Relaxed structures from a DFT study of these cases:
- N on O's site near the interface of amorphous HfO2 on amorphous InGaZn4O7
- N on O's site with added H near the interface of amorphous HfO2 on amorphous InGaZn4O7

They can include metastable forms and reference structures, such as a clean host or a free molecule. Learned potentials proposed many of the starting structures, and made any amorphous part.

A periodic cell (Ga11Hf40In11NO156Zn44, charge +1), relaxed in HSE06:
263
Lattice="11 0 0 0 11 0 0 0 26.5684" pbc="T T T"
O 4.358 8.565 0.184
O 10.926 7.122 0.592
In 1.453 2.496 0.824
O 2.841 6.453 0.791
O 6.753 8.908 0.946
O 9.677 9.517 0.853
Zn 0.155 10.768 1.013
Zn 7.363 7.05 1.113
O 6.191 5.503 1.338
Zn 5.868 1.768 1.429
O 1.127 4.436 1.418
Zn 2.84 8.379 1.488
O 5.147 10.944 1.53
O 1.84 9.975 1.587
In 7.932 10.486 1.578
O 10.856 1.552 1.976
Zn 4.477 5.999 2.013
Zn 10.113 8.023 2.136
Zn 3.315 0.089 2.196
O 7.793 1.39 2.339
O 2.59 1.934 2.52
Zn 5.498 9.097 2.52
O 5.365 3.221 2.579
O 8.897 4.055 2.698
Zn 6.92 4.306 2.724
Ga 9.305 2.298 2.77
Zn 1.688 5.567 2.757
O 8.513 7.136 2.794
O 4.21 7.729 2.934
O 3.412 5.308 3.625
O 7.061 9.859 3.577
Zn 0.978 1.746 3.66
In 3.775 3.15 3.832
O 0.3 6.258 3.914
O 10.29 9.074 3.924
O 4.007 10.585 4.013
In 9.113 5.572 4.154
Zn 8.196 8.515 4.346
Zn 5.828 0.164 4.407
O 10.049 1.829 4.474
O 7.129 4.848 4.635
O 2.198 8.358 4.599
Ga 3.616 6.998 4.693
Ga 0.438 7.895 4.796
Zn 10.269 10.874 4.78
O 5.13 2.035 5.039
O 1.31 0.263 5.105
O 1.907 3.102 5.054
Ga 2.772 10.023 5.189
Zn 6.445 3.341 5.538
Zn 1.077 4.95 5.551
O 8.382 7.089 5.65
O 5.124 7.376 5.682
O 10.154 4.738 5.915
O 2.487 6.146 6.143
Zn 6.543 6.108 6.096
O 8.982 10.49 6.143
Zn 9.649 2.851 6.188
Ga 1.583 1.718 6.302
O 6.06 10.799 6.384
O 0.07 7.779 6.584
O 7.791 2.39 6.748
Zn 4.827 1.314 6.801
Zn 5.343 8.934 6.834
O 5.34 4.5 6.894
O 3.372 9.526 6.888
Ga 7.692 0.499 6.957
O 2.984 1.17 7.309
In 9.48 6.414 7.339
Zn 9.957 9.322 7.288
O 0.206 2.239 7.37
Zn 3.695 5.356 7.48
Zn 1.971 7.822 7.563
O 0.468 10.474 7.898
O 7.611 5.536 7.983
In 6.547 3.725 8.478
O 6.243 8.337 8.459
Ga 2.788 10.599 8.456
O 5.263 2.062 8.551
Zn 0.581 3.808 8.723
O 10.685 5.505 8.749
N 1.274 9.44 8.67
O 7.688 0.258 8.752
O 3.385 6.98 8.76
O 9.281 8.278 8.773
O 2.548 4.202 8.869
Ga 0.244 0.992 9.169
Zn 3.344 2.454 9.219
In 6.793 6.542 9.629
Zn 5.807 0.61 9.691
O 2.042 0.965 9.711
Zn 4.577 8.356 9.702
O 4.221 10.324 9.662
O 10.546 2.57 9.84
In 7.693 9.398 9.863
O 5.338 5.012 10.031
In 10.87 9.025 10.242
O 10.1 10.999 10.264
Zn 8.414 1.439 10.368
O 7.372 3.181 10.423
In 3.257 5.629 10.404
Ga 10.335 5.974 10.468
O 8.487 6.14 10.881
O 0.591 7.213 10.953
O 6.286 8.091 10.962
O 7.006 0.088 11.125
O 4.072 2.201 11.061
Zn 5.582 3.451 11.381
In 3.343 0.112 11.542
O 3.763 7.419 11.533
O 9.039 8.938 11.492
Zn 8.51 4.292 11.63
Zn 10.812 2.631 11.748
O 10.533 4.606 11.711
O 1.613 9.991 11.955
Zn 2.036 8.116 12.091
O 2.463 4.796 12.159
Zn 9.497 10.721 12.197
O 9.122 1.669 12.32
Zn 2.775 2.791 12.43
Zn 8.3 7.448 12.511
Ga 5.189 8.077 12.592
O 4.768 9.882 12.609
O 1.064 1.946 12.996
Zn 6.441 10.875 12.954
Zn 0.617 5.508 13.09
O 5.178 4.058 13.212
O 6.541 7.062 13.411
O 3.739 1.045 13.467
O 8.235 4.158 13.558
O 1.454 7.215 13.692
Zn 1.069 10.944 13.713
O 6.582 1.676 13.839
Zn 3.533 5.048 13.824
Ga 8.309 2.332 13.875
O 9.562 6.718 13.87
O 10.222 10.044 13.867
Zn 6.547 5.138 13.955
Zn 10.759 8.182 14.281
O 7.184 9.616 14.28
O 2.959 3.238 14.458
O 4.505 8.18 14.603
Zn 4.087 10.331 14.573
Hf 4.834 2.268 14.712
O 10.966 4.35 14.656
O 2.219 9.795 14.916
Hf 1.126 2.742 15.017
O 9.33 1.579 15.203
Hf 9.294 5.316 15.346
Hf 2.572 7.769 15.388
Hf 8.759 10.367 15.364
O 3.055 5.808 15.531
Hf 6.526 7.878 15.5
O 0.975 0.9 15.611
O 7.28 5.936 15.615
O 4.783 0.713 16.021
O 5.078 3.815 16.07
O 0.632 7.963 16.102
O 8.474 8.383 16.107
O 8.207 3.809 16.24
O 7.556 0.48 16.558
O 10.258 10.028 16.614
O 1.82 3.343 16.844
Hf 1.315 10.303 16.869
O 5.384 6.577 17.011
O 5.842 9.12 16.958
O 9.822 6.056 17.149
Hf 8.743 2.104 17.219
Hf 3.371 4.66 17.204
O 2.901 8.752 17.181
Hf 6.591 4.727 17.37
Hf 10.092 8.066 17.439
Hf 5.856 0.073 17.661
O 1.94 0.715 18.087
O 10.245 3.523 18.066
Hf 4.482 7.924 18.177
O 10.137 1.042 18.312
O 7.23 2.847 18.316
O 3.004 6.248 18.422
Hf 0.898 2.311 18.526
O 4.89 4.261 18.533
O 0.334 9.382 18.625
O 7.669 5.811 18.757
O 8.754 8.641 18.925
O 7.473 0.251 19.021
O 4.748 9.867 18.96
O 5.088 1.475 19.222
O 2.32 3.803 19.234
Hf 9.539 5.099 19.197
O 0.323 6.856 19.386
Hf 9.343 10.593 19.559
O 5.604 7.413 19.858
Hf 4.179 3.209 20.107
Hf 1.836 5.66 20.147
Hf 7.184 1.954 20.304
Hf 7.644 7.666 20.298
O 8.634 3.601 20.37
Hf 1.038 8.733 20.37
O 0.615 1.98 20.524
O 2.381 10.278 20.547
Hf 4.342 10.938 20.553
O 10.923 4.66 20.743
O 2.692 7.542 20.771
O 8.955 1.085 20.853
O 8.963 6.376 20.941
O 10.854 10.3 21.047
O 5.891 3.381 21.121
O 3.316 1.633 21.174
O 3.568 4.968 21.236
O 8.33 9.48 21.292
O 6.139 0.484 21.436
Hf 9.984 2.7 21.564
Hf 4.675 7.344 21.701
Hf 1.569 0.678 21.819
O 4.685 9.409 21.904
O 10.931 7.947 22.085
O 6.691 7.952 22.178
O 1.376 5.88 22.374
Hf 10.201 5.856 22.466
O 7.846 2.496 22.685
O 5.739 5.853 22.693
Hf 6.558 10.008 22.725
Hf 9.848 9.825 22.831
O 10.833 1.112 22.937
O 1.733 3.228 22.982
Hf 6.532 4.027 22.975
O 1.644 9.688 22.987
O 10.282 3.897 23.186
Hf 2.955 4.646 23.18
O 3.562 7.202 23.417
Hf 1.544 7.692 23.432
O 8.267 5.454 23.451
O 4.615 3.44 23.641
O 8.256 10.836 23.572
O 2.362 0.955 23.764
O 8.821 8.225 23.794
Hf 7.082 7.039 24.11
O 5.706 0.549 24.239
Hf 0.521 2.423 24.468
O 10.975 6.693 24.521
O 6.036 8.852 24.524
Hf 7.737 1.463 24.652
O 10.778 9.634 24.715
Hf 4.05 1.836 24.847
Zn 9.104 4.083 24.869
O 2.483 5.594 24.95
O 7.154 3.533 24.973
Hf 1.832 10.398 24.965
O 9.524 2.046 25.102
O 5.566 6.101 25.306
O 2.137 8.374 25.274
Hf 3.86 7.106 25.528
O 2.377 2.849 25.588
Hf 9.834 8.082 25.629
O 10.946 4.069 25.695
O 3.647 10.972 25.756
O 8.188 6.97 25.916
O 0.816 0.837 26.029
Hf 5.532 10.132 26.075
O 7.243 0.349 26.325
Zn 5.885 4.362 26.267
Hf 0.99 5.627 26.328
O 5.08 2.566 26.378

A periodic cell (Ga11Hf40In11NO156Zn44, charge +1), relaxed in HSE06:
263
Lattice="11 0 0 0 11 0 0 0 26.5684" pbc="T T T"
O 4.368 8.565 0.183
O 10.929 7.126 0.595
In 1.477 2.501 0.818
O 2.847 6.463 0.794
O 6.768 8.92 0.947
O 9.696 9.526 0.859
Zn 0.177 10.776 1.02
Zn 7.388 7.065 1.124
O 6.212 5.518 1.329
Zn 5.885 1.771 1.418
O 1.143 4.44 1.419
Zn 2.858 8.389 1.491
O 5.155 10.946 1.541
O 1.85 9.977 1.621
In 7.95 10.499 1.573
O 10.875 1.568 1.965
Zn 4.5 6.016 1.998
Zn 3.33 0.088 2.222
Zn 10.141 8.039 2.151
O 7.813 1.408 2.315
O 2.615 1.936 2.506
Zn 5.53 9.108 2.529
O 5.39 3.235 2.558
O 8.912 4.075 2.7
Zn 6.94 4.325 2.718
Zn 1.714 5.587 2.747
Ga 9.321 2.316 2.755
O 8.531 7.168 2.803
O 4.242 7.744 2.932
Zn 0.993 1.767 3.647
O 3.445 5.324 3.605
O 7.085 9.883 3.585
In 3.803 3.163 3.808
O 0.327 6.285 3.906
O 10.323 9.086 3.949
O 4.018 10.596 4.053
In 9.128 5.602 4.153
Zn 5.847 0.178 4.415
Zn 8.239 8.564 4.382
O 10.055 1.842 4.457
O 7.139 4.888 4.629
O 2.229 8.357 4.602
Ga 3.654 7 4.679
Ga 0.466 7.903 4.819
Zn 10.284 10.899 4.793
O 5.174 2.051 5.016
O 1.94 3.13 5.002
O 1.327 0.297 5.102
Ga 2.756 10.031 5.197
Zn 6.482 3.364 5.521
Zn 1.089 4.951 5.532
O 8.425 7.121 5.661
O 5.139 7.4 5.697
O 10.165 4.784 5.897
O 2.535 6.116 6.125
Zn 6.575 6.136 6.112
Zn 9.667 2.888 6.165
O 9.005 10.468 6.157
Ga 1.614 1.769 6.281
O 6.071 10.812 6.402
O 0.183 7.798 6.633
O 7.812 2.395 6.744
Zn 4.878 1.373 6.793
Zn 5.349 8.962 6.837
O 5.378 4.494 6.893
O 3.289 9.499 6.927
Ga 7.725 0.495 6.966
O 3.034 1.278 7.298
O 0.231 2.338 7.283
Zn 10.151 9.459 7.347
In 9.515 6.482 7.355
Zn 3.72 5.307 7.478
Zn 2.069 7.752 7.492
O 7.633 5.564 7.978
N 0.704 10.475 7.994
O 6.269 8.342 8.44
Ga 2.718 10.685 8.368
In 6.603 3.722 8.466
O 5.307 2.072 8.558
Zn 0.582 3.77 8.681
O 10.677 5.473 8.743
O 3.408 6.962 8.749
O 7.728 0.266 8.765
O 9.341 8.335 8.765
O 2.562 4.196 8.866
O 1.311 9.333 8.868
Zn 3.386 2.466 9.232
Ga 0.295 0.891 9.282
In 6.777 6.53 9.628
O 4.181 10.312 9.585
Zn 5.768 0.593 9.69
Zn 4.557 8.366 9.669
O 2.12 0.947 9.795
O 10.598 2.5 9.825
In 7.667 9.389 9.841
O 5.342 4.998 10.024
In 10.781 8.977 10.349
Zn 8.386 1.425 10.376
O 7.394 3.186 10.419
In 3.265 5.604 10.402
O 10.126 10.95 10.391
Ga 10.325 5.923 10.461
O 8.48 6.131 10.879
O 6.229 8.077 10.935
O 0.561 7.182 10.963
O 6.972 0.074 11.116
O 4.112 2.201 11.067
Zn 5.599 3.449 11.379
In 3.319 0.08 11.508
O 3.735 7.373 11.545
O 8.941 8.92 11.523
Zn 10.796 2.598 11.744
Zn 8.496 4.286 11.65
O 10.516 4.569 11.71
O 1.58 9.945 11.947
Zn 2.026 8.083 12.1
O 2.442 4.765 12.15
Zn 9.413 10.707 12.248
O 9.089 1.668 12.323
Zn 2.777 2.756 12.418
Zn 8.271 7.408 12.53
Ga 5.164 8.053 12.577
O 4.737 9.855 12.581
Zn 6.4 10.86 12.948
O 1.055 1.919 12.99
Zn 0.613 5.476 13.086
O 5.165 4.047 13.21
O 3.728 1.018 13.45
O 6.511 7.045 13.408
O 8.214 4.151 13.571
O 1.432 7.188 13.7
Zn 1.047 10.918 13.696
O 6.563 1.66 13.836
Zn 3.514 5.027 13.813
Ga 8.285 2.324 13.886
O 9.544 6.699 13.875
O 10.197 10.019 13.876
Zn 6.519 5.122 13.977
Zn 10.742 8.159 14.292
O 7.157 9.611 14.281
O 2.945 3.214 14.448
O 4.485 8.178 14.604
Zn 4.059 10.314 14.559
Hf 4.815 2.25 14.707
O 10.95 4.329 14.652
O 2.193 9.774 14.907
Hf 1.112 2.719 15.007
O 9.314 1.566 15.204
Hf 9.281 5.299 15.349
Hf 2.558 7.753 15.391
Hf 8.735 10.352 15.371
O 3.045 5.791 15.522
Hf 6.503 7.869 15.5
O 0.956 0.88 15.604
O 7.268 5.929 15.619
O 4.76 0.699 16.018
O 5.066 3.8 16.066
O 0.618 7.958 16.11
O 8.454 8.373 16.107
O 8.19 3.796 16.241
O 7.533 0.477 16.555
O 10.235 10.019 16.622
O 1.808 3.327 16.834
Hf 1.296 10.29 16.864
O 5.368 6.572 17.007
O 5.828 9.112 16.961
O 9.81 6.047 17.149
Hf 8.728 2.093 17.224
Hf 3.358 4.645 17.197
O 2.889 8.744 17.179
Hf 6.579 4.72 17.373
Hf 10.075 8.057 17.443
Hf 5.838 0.068 17.66
O 1.925 0.703 18.08
O 10.234 3.516 18.064
Hf 4.468 7.917 18.179
O 10.128 1.037 18.31
O 7.221 2.846 18.321
O 2.99 6.237 18.41
Hf 0.888 2.302 18.52
O 4.878 4.256 18.529
O 0.318 9.376 18.627
O 7.659 5.804 18.756
O 8.738 8.637 18.924
O 7.468 0.252 19.015
O 4.737 9.86 18.961
O 5.078 1.468 19.218
O 2.312 3.796 19.225
Hf 9.53 5.091 19.196
O 0.315 6.852 19.386
Hf 9.335 10.588 19.558
O 5.598 7.408 19.857
Hf 4.171 3.205 20.105
Hf 1.831 5.655 20.14
Hf 7.178 1.95 20.304
Hf 7.635 7.661 20.3
O 8.628 3.598 20.372
Hf 1.032 8.729 20.369
O 0.609 1.976 20.521
O 2.375 10.275 20.543
Hf 4.335 10.934 20.552
O 10.917 4.656 20.742
O 2.692 7.537 20.755
O 8.951 1.082 20.852
O 8.957 6.373 20.938
O 10.849 10.298 21.047
O 5.884 3.378 21.117
O 3.309 1.63 21.17
O 3.556 4.959 21.233
O 8.325 9.478 21.291
O 6.133 0.481 21.434
Hf 9.98 2.697 21.563
Hf 4.669 7.346 21.7
Hf 1.564 0.676 21.815
O 4.68 9.408 21.906
O 10.926 7.945 22.085
O 6.686 7.952 22.179
O 1.372 5.882 22.373
Hf 10.198 5.853 22.462
O 7.839 2.495 22.682
O 5.734 5.853 22.686
Hf 6.556 10.008 22.725
Hf 9.845 9.824 22.831
O 10.831 1.111 22.938
O 1.725 3.228 22.978
Hf 6.527 4.029 22.971
O 1.643 9.684 22.981
O 10.276 3.896 23.185
Hf 2.947 4.645 23.18
O 8.264 5.457 23.449
O 3.555 7.203 23.414
Hf 1.536 7.691 23.437
O 4.612 3.441 23.636
O 8.254 10.838 23.57
O 2.369 0.953 23.755
O 8.819 8.229 23.797
Hf 7.082 7.041 24.112
O 5.707 0.55 24.235
Hf 0.518 2.424 24.468
O 10.971 6.695 24.525
O 6.035 8.855 24.526
Hf 7.737 1.467 24.648
O 10.781 9.633 24.711
Hf 4.054 1.835 24.842
Zn 9.102 4.088 24.868
O 7.153 3.537 24.969
O 2.48 5.599 24.951
Hf 1.835 10.4 24.955
O 9.522 2.048 25.102
O 5.563 6.101 25.3
O 2.14 8.38 25.274
Hf 3.859 7.11 25.525
O 2.379 2.855 25.575
Hf 9.836 8.085 25.633
O 10.945 4.073 25.696
O 3.648 10.972 25.756
O 8.19 6.973 25.916
O 0.825 0.837 26.025
Hf 5.535 10.134 26.078
O 7.242 0.356 26.323
Zn 5.89 4.365 26.268
Hf 0.989 5.629 26.331
O 5.081 2.568 26.372

A periodic cell (Ga11Hf40In11NO156Zn44, net moment 1 μB), relaxed in HSE06:
263
Lattice="11 0 0 0 11 0 0 0 26.5684" pbc="T T T"
O 4.391 8.612 0.115
O 10.947 7.112 0.548
O 2.949 6.476 0.641
In 1.473 2.516 0.839
O 6.774 8.961 0.902
O 9.716 9.494 0.884
Zn 0.159 10.788 1.048
Zn 7.343 7.097 1.105
O 6.168 5.541 1.314
Zn 5.907 1.786 1.41
Zn 2.858 8.372 1.41
O 1.292 4.475 1.456
O 1.865 9.969 1.484
O 5.163 10.974 1.5
In 7.982 10.501 1.564
O 10.873 1.585 2.016
Zn 4.418 6.027 1.954
Zn 3.325 0.071 2.154
Zn 10.17 7.917 2.183
O 7.824 1.423 2.283
O 2.635 1.876 2.459
Zn 5.534 9.154 2.485
O 5.407 3.218 2.585
O 8.895 4.109 2.696
Zn 6.917 4.364 2.7
Ga 9.307 2.349 2.764
O 8.432 7.237 2.784
O 4.229 7.812 2.855
Zn 1.478 5.17 3.203
O 3.461 5.426 3.608
O 7.046 9.948 3.563
Zn 0.998 1.848 3.709
In 3.742 3.216 3.724
O 0.117 6.494 3.663
O 10.271 9.159 3.931
O 3.998 10.566 4.001
In 9.042 5.697 4.123
Zn 5.788 0.224 4.39
O 1.735 3.533 4.429
Zn 8.214 8.672 4.428
O 9.966 1.865 4.5
O 7.088 4.879 4.623
Ga 3.642 7.065 4.568
O 2.194 8.341 4.608
Zn 10.152 10.931 4.733
Ga 0.406 7.933 4.782
O 5.018 2.08 5.034
O 1.311 0.315 5.061
Ga 2.747 10.03 5.162
Zn 6.363 3.371 5.498
O 8.279 7.184 5.672
O 5.05 7.392 5.695
Zn 1.045 4.669 5.916
O 10.04 4.942 5.856
Zn 9.565 3.048 6.085
Zn 6.521 6.148 6.08
O 8.851 10.41 6.077
O 2.355 6.074 6.298
O 5.997 10.856 6.387
Ga 1.197 1.317 6.649
O 0.065 7.903 6.581
O 7.767 2.419 6.739
Zn 4.68 1.327 6.769
Zn 5.354 8.984 6.761
Ga 7.668 0.509 6.944
O 0.46 2.963 6.924
O 5.356 4.522 6.9
O 3.308 9.513 6.884
In 9.459 6.537 7.321
Zn 10.121 9.527 7.343
O 2.868 1.139 7.41
Zn 3.697 5.307 7.494
Zn 1.977 7.67 7.548
N 0.103 0.196 7.724
O 7.633 5.525 7.997
In 6.581 3.673 8.432
O 6.334 8.341 8.365
O 5.249 2.034 8.508
Ga 2.711 10.48 8.477
Zn 0.643 3.874 8.72
O 10.671 5.553 8.736
O 7.713 0.261 8.754
O 9.365 8.368 8.758
O 1.444 9.156 8.809
O 2.61 4.155 8.915
O 3.468 6.918 8.862
Zn 3.333 2.372 9.227
Ga 0.269 0.913 9.476
Zn 4.636 8.35 9.486
Zn 5.756 0.559 9.63
In 6.755 6.47 9.618
O 4.216 10.255 9.61
O 10.7 2.585 9.831
In 7.687 9.348 9.815
O 2.079 0.79 9.85
O 5.357 4.918 10.036
In 10.907 8.956 10.268
Zn 8.279 1.363 10.442
O 7.374 3.132 10.405
In 3.306 5.526 10.458
Ga 10.283 5.93 10.464
O 10.138 10.892 10.455
O 8.436 6.121 10.886
O 6.077 7.999 10.867
O 0.523 7.155 11.036
O 6.917 -0.001 11.099
O 4.095 2.105 11.054
Zn 5.58 3.372 11.372
O 8.925 8.873 11.492
In 3.344 10.995 11.546
Zn 8.434 4.273 11.641
O 10.435 4.57 11.719
Zn 10.765 2.634 11.787
O 1.612 9.832 11.941
O 3.708 6.958 12.032
O 2.316 4.622 12.09
Zn 2.043 7.977 12.157
O 9.078 1.617 12.311
Zn 9.413 10.622 12.268
Zn 2.755 2.684 12.404
Zn 8.302 7.391 12.551
Ga 5.165 7.965 12.58
O 4.729 9.757 12.592
O 1.03 1.849 12.979
Zn 6.381 10.803 12.952
Zn 0.557 5.457 13.089
O 5.147 4.028 13.177
O 6.542 7.042 13.425
O 3.728 0.952 13.464
O 8.182 4.115 13.565
Zn 3.48 5.101 13.648
Zn 1.052 10.87 13.692
O 6.543 1.631 13.798
O 1.393 7.133 13.769
Ga 8.269 2.288 13.878
O 9.553 6.666 13.887
O 10.206 9.979 13.894
Zn 6.492 5.101 13.982
Zn 10.744 8.128 14.343
O 7.176 9.604 14.291
O 2.953 3.206 14.409
O 10.927 4.274 14.644
Zn 4.076 10.273 14.613
Hf 4.807 2.245 14.689
O 4.516 8.21 14.717
O 2.187 9.735 14.9
Hf 1.132 2.695 14.989
O 9.305 1.539 15.196
Hf 9.277 5.268 15.356
Hf 2.576 7.725 15.419
Hf 8.746 10.335 15.391
O 3.095 5.767 15.451
Hf 6.512 7.858 15.53
O 0.973 0.863 15.6
O 7.267 5.907 15.618
O 4.769 0.7 16.024
O 5.096 3.781 16.045
O 8.475 8.354 16.118
O 8.188 3.771 16.237
O 0.645 7.947 16.159
O 7.537 0.47 16.559
O 10.253 10 16.633
O 1.824 3.317 16.811
Hf 1.31 10.281 16.869
O 5.385 6.577 17.016
O 5.871 9.11 17.008
Hf 3.378 4.635 17.133
O 9.818 6.032 17.136
Hf 8.727 2.08 17.233
O 2.903 8.768 17.189
Hf 6.591 4.72 17.378
Hf 10.102 8.039 17.474
Hf 5.846 0.076 17.672
O 1.937 0.704 18.08
O 10.242 3.513 18.06
Hf 4.476 7.929 18.186
O 10.144 1.036 18.302
O 7.236 2.863 18.334
O 2.977 6.228 18.327
Hf 0.9 2.306 18.515
O 4.879 4.264 18.501
O 0.336 9.39 18.646
O 7.677 5.812 18.746
O 8.752 8.663 18.923
O 7.487 0.286 19.017
O 4.729 9.88 18.967
O 5.083 1.485 19.212
O 2.315 3.799 19.208
Hf 9.548 5.098 19.191
O 0.298 6.856 19.335
Hf 9.352 10.605 19.572
O 5.63 7.425 19.836
Hf 4.178 3.223 20.089
Hf 1.843 5.673 20.085
Hf 7.197 1.98 20.322
Hf 7.658 7.683 20.295
O 8.645 3.625 20.378
Hf 1.062 8.762 20.377
O 0.623 1.992 20.517
O 2.745 7.561 20.634
O 2.39 10.301 20.574
Hf 4.348 10.964 20.558
O 10.938 4.668 20.728
O 8.975 1.116 20.849
O 8.979 6.394 20.928
O 5.887 3.408 21.106
O 10.868 10.331 21.053
O 3.323 1.658 21.178
O 3.557 4.979 21.192
O 8.344 9.508 21.288
O 6.15 0.51 21.431
Hf 10.006 2.728 21.568
Hf 4.686 7.379 21.672
Hf 1.573 0.708 21.838
O 4.71 9.436 21.892
O 10.948 7.976 22.066
O 6.707 7.975 22.158
O 1.394 5.931 22.313
Hf 10.216 5.885 22.459
O 5.735 5.88 22.644
O 7.838 2.526 22.662
Hf 6.592 10.03 22.712
Hf 9.881 9.854 22.85
O 10.836 1.149 22.942
O 1.725 3.247 22.963
Hf 6.532 4.064 22.966
O 1.613 9.717 23.009
Hf 2.943 4.671 23.139
O 10.292 3.936 23.191
O 8.269 5.484 23.429
O 3.558 7.276 23.359
Hf 1.53 7.702 23.459
O 4.613 3.479 23.626
O 8.278 10.878 23.556
O 2.357 0.985 23.778
O 8.831 8.265 23.788
Hf 7.107 7.071 24.095
O 5.725 0.589 24.23
Hf 0.533 2.463 24.487
O 10.955 6.718 24.477
O 6.055 8.885 24.493
Hf 7.75 1.501 24.642
O 10.773 9.667 24.744
Hf 4.056 1.878 24.847
Zn 9.132 4.133 24.884
O 2.452 5.676 24.853
O 7.174 3.571 24.957
Hf 1.834 10.428 24.996
O 9.534 2.097 25.098
O 5.593 6.116 25.251
O 2.143 8.409 25.274
Hf 3.904 7.158 25.46
O 2.393 2.901 25.585
Hf 9.847 8.092 25.643
O 3.662 0.019 25.746
O 10.983 4.104 25.729
O 8.19 6.991 25.906
O 0.815 0.881 26.044
Hf 5.558 10.179 26.052
O 7.283 0.38 26.305
Zn 5.903 4.398 26.255
O 5.105 2.599 26.366
Hf 1.085 5.64 26.392
